Relaxed structures from a DFT study of the aqueous cleavage of the Sn-O bond of Sn(OH)3-OIn(OH)2(H2O) (a cluster model of an oxide of In, Ga, Zn or Sn, such as IGZO or ITO) by HF; 3 further explicit waters

They can include metastable forms and fragments. Learned potentials proposed many of the starting structures.

The reactants' complex (1 F, 14 H, 1 In, 10 O and 1 Sn atoms, singlet), relaxed in B3LYP-D4 in a continuum of water:
27
pbc="F F F"
O -0.933 3.285 1.476
In -0.808 1.423 0.662
O -0.633 0.999 -1.452
O -3.034 1.404 0.295
O 1.302 1.005 0.969
Sn 2.428 -0.561 0.09
O 3.428 -2.061 -0.859
O 1.869 0.238 -1.682
O 1.087 -1.752 1.024
F -3.347 -1.106 0.348
O -2.178 -1.069 -1.977
O 3.979 0.179 1.123
O -1.167 -0.531 1.541
H -0.055 3.557 1.785
H -1.23 0.228 -1.71
H -3.325 0.433 0.314
H -3.533 1.86 0.992
H 3.852 -2.654 -0.219
H 2.135 -0.321 -2.43
H 1.141 -2.668 0.708
H 1.821 1.817 1.083
H -2.839 -0.91 -2.667
H -2.691 -1.149 -1.125
H 4.791 -0.305 0.898
H 0.311 0.706 -1.65
H -1.995 -0.924 1.121
H -0.377 -1.121 1.34

The products' complex (1 F, 14 H, 1 In, 10 O and 1 Sn atoms, singlet), relaxed in B3LYP-D4 in a continuum of water:
27
pbc="F F F"
O -3.312 -2.008 -1.143
In -1.572 -0.981 -0.826
O -1.969 0.793 -2.174
O -0.986 -2.257 0.934
O 0.248 -1.255 -1.769
Sn 2.058 0.302 1.136
O 1.293 -1.411 1.902
O 0.363 1.313 1.749
O 3.189 1.55 2.216
F 3.729 -0.768 0.645
O -0.137 2.557 -1.494
O 1.695 0.746 -0.775
O -1.817 0.512 0.748
H -3.79 -1.613 -1.888
H -1.293 1.514 -1.964
H -0.874 -3.192 0.699
H -0.097 -1.956 1.316
H 1.945 -2.128 1.835
H 0.289 1.365 2.714
H 4.122 1.288 2.162
H 0.651 -2.079 -1.453
H -0.437 3.054 -0.718
H 0.577 1.945 -1.154
H 1.215 -0.027 -1.2
H -1.865 0.588 -3.117
H -2.294 1.302 0.447
H -0.93 0.848 1.17

An intermediate (1 F, 14 H, 1 In, 10 O and 1 Sn atoms, singlet), relaxed in B3LYP-D4 in a continuum of water:
27
pbc="F F F"
O -3.322 -2.238 -0.214
In -1.872 -0.83 0.073
O -2.038 0.061 -1.996
O -1.345 -1.715 2.091
O 0.199 -1.13 -0.415
Sn 1.858 -0.158 0.48
O 1.125 -0.979 2.211
O 2.143 0.626 -1.393
O 3.36 0.89 1.367
F 2.997 -1.785 0.096
O -0.059 1.733 -2.411
O 0.602 1.604 0.936
O -1.869 1.066 0.938
H -3.682 -2.148 -1.109
H -2.87 0.538 -2.142
H -1.391 -2.684 2.109
H -0.367 -1.468 2.236
H 1.395 -0.461 2.986
H 2.926 1.199 -1.407
H 4.162 0.347 1.417
H 0.325 -1.185 -1.376
H 0.791 1.341 -2.055
H 0.101 1.883 -3.355
H 0.737 2.32 0.293
H -1.293 0.721 -2.178
H -0.426 1.427 0.964
H -2.186 1.026 1.854
